Relaxed surfaces of Zr5Hg3 (P4/mmm)

Miller indices refer to the conventional cell with roughly a = 3.2 Å, c = 17.6 Å. A slab's termination, or an adsorbate's site, needn't be the most stable one. Unless it was free, the lattice is the bulk crystal's, which may come from another functional.

A (104) slab (12 Hg and 20 Zr atoms), relaxed in RPBE:
32
Lattice="3.2095 0 0 0 21.8371 0 0 0 22.8753" pbc="T T F"
Hg 1.605 0.718 7.307
Hg 0 8.986 7.368
Hg 1.605 17.217 7.412
Zr 1.605 6.228 7.621
Zr 0 19.869 7.621
Zr 0 3.539 7.652
Zr 1.605 11.818 7.734
Zr 0 14.514 7.652
Hg 1.605 20.736 10.044
Zr 0 1.667 10.079
Hg 0 7.182 10.107
Zr 1.605 4.41 10.173
Zr 1.605 9.945 10.152
Zr 0 12.667 10.25
Hg 1.605 15.414 10.17
Zr 0 18.059 10.167
Zr 0 21.572 12.626
Zr 1.605 2.458 12.723
Zr 1.605 7.992 12.703
Zr 0 16.181 12.708
Hg 1.605 18.825 12.705
Hg 0 5.22 12.768
Zr 0 10.735 12.796
Hg 1.605 13.504 12.831
Zr 1.605 0.585 15.141
Zr 0 8.863 15.223
Zr 0 19.725 15.223
Zr 1.605 6.175 15.255
Zr 0 14.37 15.255
Hg 0 3.416 15.507
Hg 1.605 17.023 15.463
Hg 1.605 11.684 15.568

A (104) slab with H added as an adsorbate (1 H, 24 Hg and 40 Zr atoms), relaxed in RPBE with the first 32 atoms held:
65
Lattice="6.4191 0 0 0 21.8371 0 0 0 22.8753" pbc="T T F"
Hg 1.605 0.718 6.057
Hg 4.814 0.718 6.057
Hg 0 8.986 6.118
Hg 3.21 8.986 6.118
Hg 1.605 17.217 6.162
Hg 4.814 17.217 6.162
Zr 0 3.539 6.402
Zr 3.21 3.539 6.402
Zr 1.605 6.228 6.371
Zr 4.814 6.228 6.371
Zr 0 14.514 6.402
Zr 3.21 14.514 6.402
Zr 0 19.869 6.371
Zr 3.21 19.869 6.371
Zr 1.605 11.818 6.484
Zr 4.814 11.818 6.484
Zr 0 1.667 8.829
Zr 3.21 1.667 8.829
Hg 1.605 20.736 8.794
Hg 4.814 20.736 8.794
Zr 1.605 4.41 8.923
Zr 4.814 4.41 8.923
Hg 0 7.182 8.857
Hg 3.21 7.182 8.857
Zr 1.605 9.945 8.902
Zr 4.814 9.945 8.902
Hg 1.605 15.414 8.92
Hg 4.814 15.414 8.92
Zr 0 18.059 8.917
Zr 3.21 18.059 8.917
Zr 0 12.667 9
Zr 3.21 12.667 9
Zr 3.21 16.185 11.446
Zr 0 21.59 11.388
Zr 3.21 21.601 11.38
Zr 1.608 2.463 11.477
Zr 4.811 2.463 11.477
Hg 0 5.216 11.519
Hg 3.21 5.219 11.527
Zr 1.604 7.991 11.457
Zr 4.815 7.991 11.457
Zr 0 10.733 11.55
Zr 0 16.187 11.471
Hg 1.597 18.839 11.452
Hg 4.822 18.839 11.452
Zr 3.21 10.733 11.552
Hg 1.606 13.503 11.582
Hg 4.813 13.503 11.582
Zr 1.589 0.596 13.942
Zr 4.83 0.596 13.942
Zr 3.21 19.729 13.924
Zr 1.602 6.178 14.009
Zr 4.817 6.178 14.009
Zr 0 8.867 13.978
Zr 3.21 8.864 13.98
Zr 0 14.367 14.004
Zr 3.21 14.399 13.997
Zr 0 19.765 14.016
Hg 3.21 3.395 14.233
Hg 1.603 17.041 14.209
Hg 4.816 17.041 14.209
Hg 0 3.434 14.276
Hg 1.609 11.685 14.327
Hg 4.81 11.685 14.327
H 0 21.545 15.072

A (104) slab with H added as an adsorbate (1 H, 24 Hg and 40 Zr atoms), relaxed in RPBE with the first 32 atoms held:
65
Lattice="6.4191 0 0 0 21.8371 0 0 0 22.8753" pbc="T T F"
Hg 1.605 0.718 6.057
Hg 4.814 0.718 6.057
Hg 0 8.986 6.118
Hg 3.21 8.986 6.118
Hg 1.605 17.217 6.162
Hg 4.814 17.217 6.162
Zr 0 3.539 6.402
Zr 3.21 3.539 6.402
Zr 1.605 6.228 6.371
Zr 4.814 6.228 6.371
Zr 0 14.514 6.402
Zr 3.21 14.514 6.402
Zr 0 19.869 6.371
Zr 3.21 19.869 6.371
Zr 1.605 11.818 6.484
Zr 4.814 11.818 6.484
Zr 0 1.667 8.829
Zr 3.21 1.667 8.829
Hg 1.605 20.736 8.794
Hg 4.814 20.736 8.794
Zr 1.605 4.41 8.923
Zr 4.814 4.41 8.923
Hg 0 7.182 8.857
Hg 3.21 7.182 8.857
Zr 1.605 9.945 8.902
Zr 4.814 9.945 8.902
Hg 1.605 15.414 8.92
Hg 4.814 15.414 8.92
Zr 0 18.059 8.917
Zr 3.21 18.059 8.917
Zr 0 12.667 9
Zr 3.21 12.667 9
Hg 1.605 18.84 11.444
Hg 4.814 18.845 11.444
Zr 0.011 21.593 11.4
Zr 3.199 21.593 11.4
Zr 1.605 2.469 11.458
Zr 4.814 2.47 11.478
Hg 0.002 5.225 11.525
Hg 3.208 5.225 11.525
Zr 1.605 8 11.458
Zr 4.814 8 11.459
Zr 3.211 16.192 11.455
Zr 6.417 16.192 11.455
Zr 0 10.741 11.55
Zr 3.209 10.741 11.55
Hg 1.605 13.513 11.583
Hg 4.814 13.508 11.581
Zr 4.814 0.614 13.888
Zr 1.605 0.627 13.976
Zr 1.605 6.193 14.007
Zr 4.814 6.181 14.007
Zr 3.211 8.877 13.981
Zr 6.417 8.877 13.981
Zr 3.218 14.4 13.997
Zr 6.411 14.4 13.997
Zr 0.026 19.746 13.97
Zr 3.183 19.746 13.97
Hg 1.605 17.031 14.202
Hg 4.814 17.094 14.172
Hg 0.002 3.429 14.277
Hg 3.208 3.429 14.277
Hg 1.605 11.698 14.32
Hg 4.814 11.7 14.34
H 1.605 20.653 15.057
